Relaxed surfaces of Ag2BeSnTe4 (I-42m)

Miller indices refer to the conventional cell with roughly a = 6.1 Å, c = 13.1 Å. A slab's termination, or an adsorbate's site, needn't be the most stable one. Unless it was free, the lattice is the bulk crystal's, which may come from another functional.

A (102) slab (8 Ag, 4 Be, 4 Sn and 16 Te atoms), relaxed in r2SCAN with the first 16 atoms held:
32
Lattice="6.0893 0 0 0 17.8843 0 0 0 21.4297" pbc="T T F"
Te 4.421 11.209 9.43
Be 0 0 9.6
Te 4.713 2.068 9.644
Ag 0 4.471 9.6
Sn 0 8.942 9.6
Ag 0 13.413 9.6
Te 4.713 15.816 9.556
Te 4.421 6.675 9.77
Te 1.376 0.194 11.659
Ag 3.045 2.398 11.83
Te 1.669 4.801 11.786
Be 3.045 6.869 11.83
Ag 3.045 11.34 11.83
Sn 3.045 15.811 11.83
Te 1.669 8.937 11.873
Te 1.376 13.544 12
Te 1.375 4.352 7.072
Te 1.371 9.071 7.191
Te 1.549 13.013 7.258
Te 1.108 17.74 7.405
Sn 2.621 2.096 7.848
Ag 2.479 6.683 7.872
Be 2.557 11.054 7.957
Ag 2.461 15.411 8.025
Ag 5.506 9.342 13.405
Be 5.601 13.699 13.473
Ag 5.524 0.185 13.557
Sn 5.666 4.773 13.581
Te 4.152 7.013 14.024
Te 4.593 11.74 14.172
Te 4.416 15.682 14.239
Te 4.42 2.517 14.357

A (102) slab (8 Ag, 4 Be, 4 Sn and 16 Te atoms), relaxed in r2SCAN with the first 16 atoms held:
32
Lattice="6.0893 0 0 0 17.8843 0 0 0 21.4297" pbc="T T F"
Te 1.375 4.352 5.822
Te 1.371 9.071 5.941
Te 1.549 13.013 6.008
Te 1.108 17.74 6.155
Sn 2.621 2.096 6.598
Ag 2.479 6.683 6.622
Be 2.557 11.054 6.707
Ag 2.461 15.411 6.775
Te 4.421 11.209 8.18
Te 4.713 15.816 8.306
Be 0 0 8.35
Te 4.713 2.068 8.394
Ag 0 4.471 8.35
Sn 0 8.942 8.35
Ag 0 13.413 8.35
Te 4.421 6.675 8.52
Te 1.464 0.253 10.377
Te 1.753 4.675 10.507
Sn 2.964 15.737 10.532
Be 2.975 6.912 10.564
Te 1.683 8.98 10.589
Te 1.435 13.389 10.736
Ag 3.436 11.268 10.831
Ag 3.388 2.372 10.917
Sn 5.427 4.549 11.922
Ag 5.496 9.257 12.136
Ag 5.574 0.12 12.233
Be 5.651 13.604 12.206
Te 4.173 6.903 12.694
Te 4.44 15.608 12.885
Te 4.799 11.659 13.164
Te 4.672 2.396 13.403

A (102) slab with CO added as an adsorbate (8 Ag, 4 Be, 1 C, 1 O, 4 Sn and 16 Te atoms), relaxed in r2SCAN with the first 16 atoms held:
34
Lattice="6.0893 0 0 0 17.8843 0 0 0 21.4297" pbc="T T F"
Te 1.375 4.352 5.822
Te 1.371 9.071 5.941
Te 1.549 13.013 6.008
Te 1.108 17.74 6.155
Sn 2.621 2.096 6.598
Ag 2.479 6.683 6.622
Be 2.557 11.054 6.707
Ag 2.461 15.411 6.775
Te 4.421 11.209 8.18
Te 4.713 15.816 8.306
Be 0 0 8.35
Te 4.713 2.068 8.394
Ag 0 4.471 8.35
Sn 0 8.942 8.35
Ag 0 13.413 8.35
Te 4.421 6.675 8.52
Te 1.444 0.192 10.378
Te 1.776 4.688 10.505
Be 2.996 6.92 10.544
Sn 2.99 15.687 10.546
Te 1.698 8.983 10.586
Ag 3.431 11.326 10.819
Te 1.382 13.403 10.751
Ag 3.329 2.267 10.878
Sn 5.65 4.734 12.125
Ag 5.531 0.213 12.221
Ag 5.549 9.396 12.153
Be 5.89 13.748 12.6
Te 4.222 6.999 12.69
Te 4.383 15.732 12.943
Te 4.713 11.721 13.202
Te 4.648 2.534 13.32
C 0.829 13.782 13.991
O 1.467 13.714 14.923

A (102) slab (8 Ag, 4 Be, 4 Sn and 16 Te atoms), relaxed in r2SCAN with the first 16 atoms held:
32
Lattice="6.0893 0 0 0 17.8843 0 0 0 21.4297" pbc="T T F"
Te 1.375 4.352 5.822
Te 1.371 9.071 5.941
Te 1.549 13.013 6.008
Te 1.108 17.74 6.155
Sn 2.621 2.096 6.598
Ag 2.479 6.683 6.622
Be 2.557 11.054 6.707
Ag 2.461 15.411 6.775
Te 4.421 11.209 8.18
Te 4.713 15.816 8.306
Be 0 0 8.35
Te 4.713 2.068 8.394
Ag 0 4.471 8.35
Sn 0 8.942 8.35
Ag 0 13.413 8.35
Te 4.421 6.675 8.52
Te 1.436 0.217 10.377
Te 1.771 4.679 10.5
Be 2.995 6.915 10.544
Sn 2.95 15.708 10.521
Te 1.7 8.976 10.589
Ag 3.436 11.294 10.831
Te 1.402 13.38 10.757
Ag 3.334 2.284 10.879
Sn 5.619 4.674 12.096
Ag 5.527 9.331 12.137
Ag 5.529 0.142 12.222
Be 5.626 13.634 12.23
Te 4.208 6.95 12.69
Te 4.402 15.638 12.896
Te 4.771 11.695 13.185
Te 4.653 2.473 13.323

A (102) slab (8 Ag, 4 Be, 4 Sn and 16 Te atoms), relaxed in HSE06+D4 with the first 16 atoms held:
32
Lattice="6.0893 0 0 0 17.8843 0 0 0 21.4297" pbc="T T F"
Te 1.375 4.352 5.822
Te 1.371 9.071 5.941
Te 1.549 13.013 6.008
Te 1.108 17.74 6.155
Sn 2.621 2.096 6.598
Ag 2.479 6.683 6.622
Be 2.557 11.054 6.707
Ag 2.461 15.411 6.775
Te 4.421 11.209 8.18
Te 4.713 15.816 8.306
Be 0 0 8.35
Te 4.713 2.068 8.394
Ag 0 4.471 8.35
Sn 0 8.942 8.35
Ag 0 13.413 8.35
Te 4.421 6.675 8.52
Te 1.446 0.223 10.309
Te 1.799 4.776 10.434
Be 3.008 6.961 10.495
Te 1.714 8.992 10.53
Sn 2.948 15.737 10.468
Te 1.403 13.448 10.721
Ag 3.216 2.357 10.768
Ag 3.386 11.354 10.764
Sn 5.649 4.775 11.973
Ag 5.596 9.42 12.098
Ag 5.562 0.166 12.155
Be 5.623 13.692 12.162
Te 4.245 7.011 12.605
Te 4.396 15.688 12.816
Te 4.672 2.565 13.129
Te 4.751 11.765 13.091

A (102) slab with CO added as an adsorbate (8 Ag, 4 Be, 1 C, 1 O, 4 Sn and 16 Te atoms), relaxed in HSE06+D4 with the first 16 atoms held:
34
Lattice="6.0893 0 0 0 17.8843 0 0 0 21.4297" pbc="T T F"
Te 1.375 4.352 5.822
Te 1.371 9.071 5.941
Te 1.549 13.013 6.008
Te 1.108 17.74 6.155
Sn 2.621 2.096 6.598
Ag 2.479 6.683 6.622
Be 2.557 11.054 6.707
Ag 2.461 15.411 6.775
Te 4.421 11.209 8.18
Te 4.713 15.816 8.306
Be 0 0 8.35
Te 4.713 2.068 8.394
Ag 0 4.471 8.35
Sn 0 8.942 8.35
Ag 0 13.413 8.35
Te 4.421 6.675 8.52
Te 1.447 0.179 10.313
Te 1.804 4.775 10.435
Be 3.006 6.968 10.491
Te 1.719 9.002 10.524
Sn 2.986 15.7 10.491
Te 1.372 13.458 10.713
Ag 3.184 2.316 10.761
Ag 3.381 11.407 10.755
Sn 5.65 4.81 11.964
Ag 5.627 9.46 12.117
Ag 5.558 0.219 12.156
Be 5.87 13.799 12.523
Te 4.248 7.047 12.596
Te 4.375 15.761 12.861
Te 4.649 2.61 13.112
Te 4.719 11.781 13.102
C 0.849 13.835 13.894
O 1.527 13.762 14.788
